Relaxed structures: Ca2TiO4

A uniaxial stress strained Ca2TiO4 along [001]. Positive strain is tensile. The atoms and the rest of the lattice relaxed, so that the only stress is the imposed one.

Ca2TiO4 (P4122), +0.5% uniaxial strain along [001], relaxed in HSE06 (VASP):
{"group": "P4_122", "cell": {"a": 6.553, "c": 8.846}, "sites": [["Ca", "4a", 0, 0.2714, 0], ["Ca", "4c", 0.2495, 0.2495, 0.375], ["O", "8d", 0.0613, 0.2859, 0.7366], ["O", "8d", 0.2826, 0.482, 0.9724], ["Ti", "4b", 0.2593, 0.5, 0.75]]}

Ca2TiO4 (P4122), +0.5% uniaxial strain along [001], relaxed in PBEsol (VASP):
{"group": "P4_122", "cell": {"a": 6.537, "c": 8.779}, "sites": [["Ca", "4a", 0, 0.2708, 0], ["Ca", "4c", 0.2488, 0.2488, 0.375], ["O", "8d", 0.0602, 0.2841, 0.7363], ["O", "8d", 0.2817, 0.4815, 0.9742], ["Ti", "4b", 0.2591, 0.5, 0.75]]}

Ca2TiO4 (P4122), +0.5% uniaxial strain along [001], relaxed in r2SCAN (VASP):
{"group": "P4_122", "cell": {"a": 6.598, "c": 8.762}, "sites": [["Ca", "4a", 0, 0.2709, 0], ["Ca", "4c", 0.2482, 0.2482, 0.375], ["O", "8d", 0.062, 0.2851, 0.7345], ["O", "8d", 0.2825, 0.4796, 0.9752], ["Ti", "4b", 0.2601, 0.5, 0.75]]}

Ca2TiO4 (P4122), +1% uniaxial strain along [001], relaxed in HSE06 (VASP):
{"group": "P4_122", "cell": {"a": 6.542, "c": 8.89}, "sites": [["Ca", "4a", 0, 0.2716, 0], ["Ca", "4c", 0.2497, 0.2497, 0.375], ["O", "8d", 0.0609, 0.2858, 0.7374], ["O", "8d", 0.2826, 0.483, 0.9716], ["Ti", "4b", 0.2593, 0.5, 0.75]]}

Ca2TiO4 (P4122), +1% uniaxial strain along [001], relaxed in PBEsol (VASP):
{"group": "P4_122", "cell": {"a": 6.525, "c": 8.823}, "sites": [["Ca", "4a", 0, 0.2709, 0], ["Ca", "4c", 0.249, 0.249, 0.375], ["O", "8d", 0.0597, 0.284, 0.7372], ["O", "8d", 0.2817, 0.4824, 0.9733], ["Ti", "4b", 0.259, 0.5, 0.75]]}

Ca2TiO4 (P4122), +1% uniaxial strain along [001], relaxed in r2SCAN (VASP):
{"group": "P4_122", "cell": {"a": 6.586, "c": 8.805}, "sites": [["Ca", "4a", 0, 0.271, 0], ["Ca", "4c", 0.2485, 0.2485, 0.375], ["O", "8d", 0.0615, 0.285, 0.7355], ["O", "8d", 0.2824, 0.4805, 0.9743], ["Ti", "4b", 0.26, 0.5, 0.75]]}

Ca2TiO4 (P4122), +1.5% uniaxial strain along [001], relaxed in HSE06 (VASP):
{"group": "P4_122", "cell": {"a": 6.531, "c": 8.934}, "sites": [["Ca", "4a", 0, 0.2717, 0], ["Ca", "4c", 0.25, 0.25, 0.375], ["O", "8d", 0.0604, 0.2857, 0.7382], ["O", "8d", 0.2825, 0.4839, 0.9707], ["Ti", "4b", 0.2591, 0.5, 0.75]]}

Ca2TiO4 (P4122), +1.5% uniaxial strain along [001], relaxed in PBEsol (VASP):
{"group": "P4_122", "cell": {"a": 6.513, "c": 8.867}, "sites": [["Ca", "4a", 0, 0.271, 0], ["Ca", "4c", 0.2493, 0.2493, 0.375], ["O", "8d", 0.0592, 0.2839, 0.7381], ["O", "8d", 0.2816, 0.4833, 0.9724], ["Ti", "4b", 0.2588, 0.5, 0.75]]}

Ca2TiO4 (P4122), +1.5% uniaxial strain along [001], relaxed in r2SCAN (VASP):
{"group": "P4_122", "cell": {"a": 6.575, "c": 8.849}, "sites": [["Ca", "4a", 0, 0.2711, 0], ["Ca", "4c", 0.2488, 0.2488, 0.375], ["O", "8d", 0.0609, 0.2849, 0.7364], ["O", "8d", 0.2824, 0.4815, 0.9734], ["Ti", "4b", 0.2599, 0.5, 0.75]]}

Ca2TiO4 (P4122), +1.5% uniaxial strain along [001], other dimensions held, relaxed in HSE06 (VASP):
{"group": "P4_122", "cell": {"a": 6.565, "c": 8.934}, "sites": [["Ca", "4a", 0, 0.2718, 0], ["Ca", "4c", 0.2503, 0.2503, 0.375], ["O", "8d", 0.061, 0.2863, 0.7378], ["O", "8d", 0.2825, 0.483, 0.971], ["Ti", "4b", 0.2588, 0.5, 0.75]]}

Ca2TiO4 (P4122), +1.5% uniaxial strain along [001], other dimensions held, relaxed in PBEsol (VASP):
{"group": "P4_122", "cell": {"a": 6.549, "c": 8.867}, "sites": [["Ca", "4a", 0, 0.2711, 0], ["Ca", "4c", 0.2496, 0.2496, 0.375], ["O", "8d", 0.0598, 0.2845, 0.7376], ["O", "8d", 0.2817, 0.4824, 0.9727], ["Ti", "4b", 0.2586, 0.5, 0.75]]}

Ca2TiO4 (P4122), +1.5% uniaxial strain along [001], other dimensions held, relaxed in r2SCAN (VASP):
{"group": "P4_122", "cell": {"a": 6.61, "c": 8.849}, "sites": [["Ca", "4a", 0, 0.2713, 0], ["Ca", "4c", 0.2489, 0.2489, 0.375], ["O", "8d", 0.0617, 0.2854, 0.7359], ["O", "8d", 0.2825, 0.4807, 0.9737], ["Ti", "4b", 0.2597, 0.5, 0.75]]}
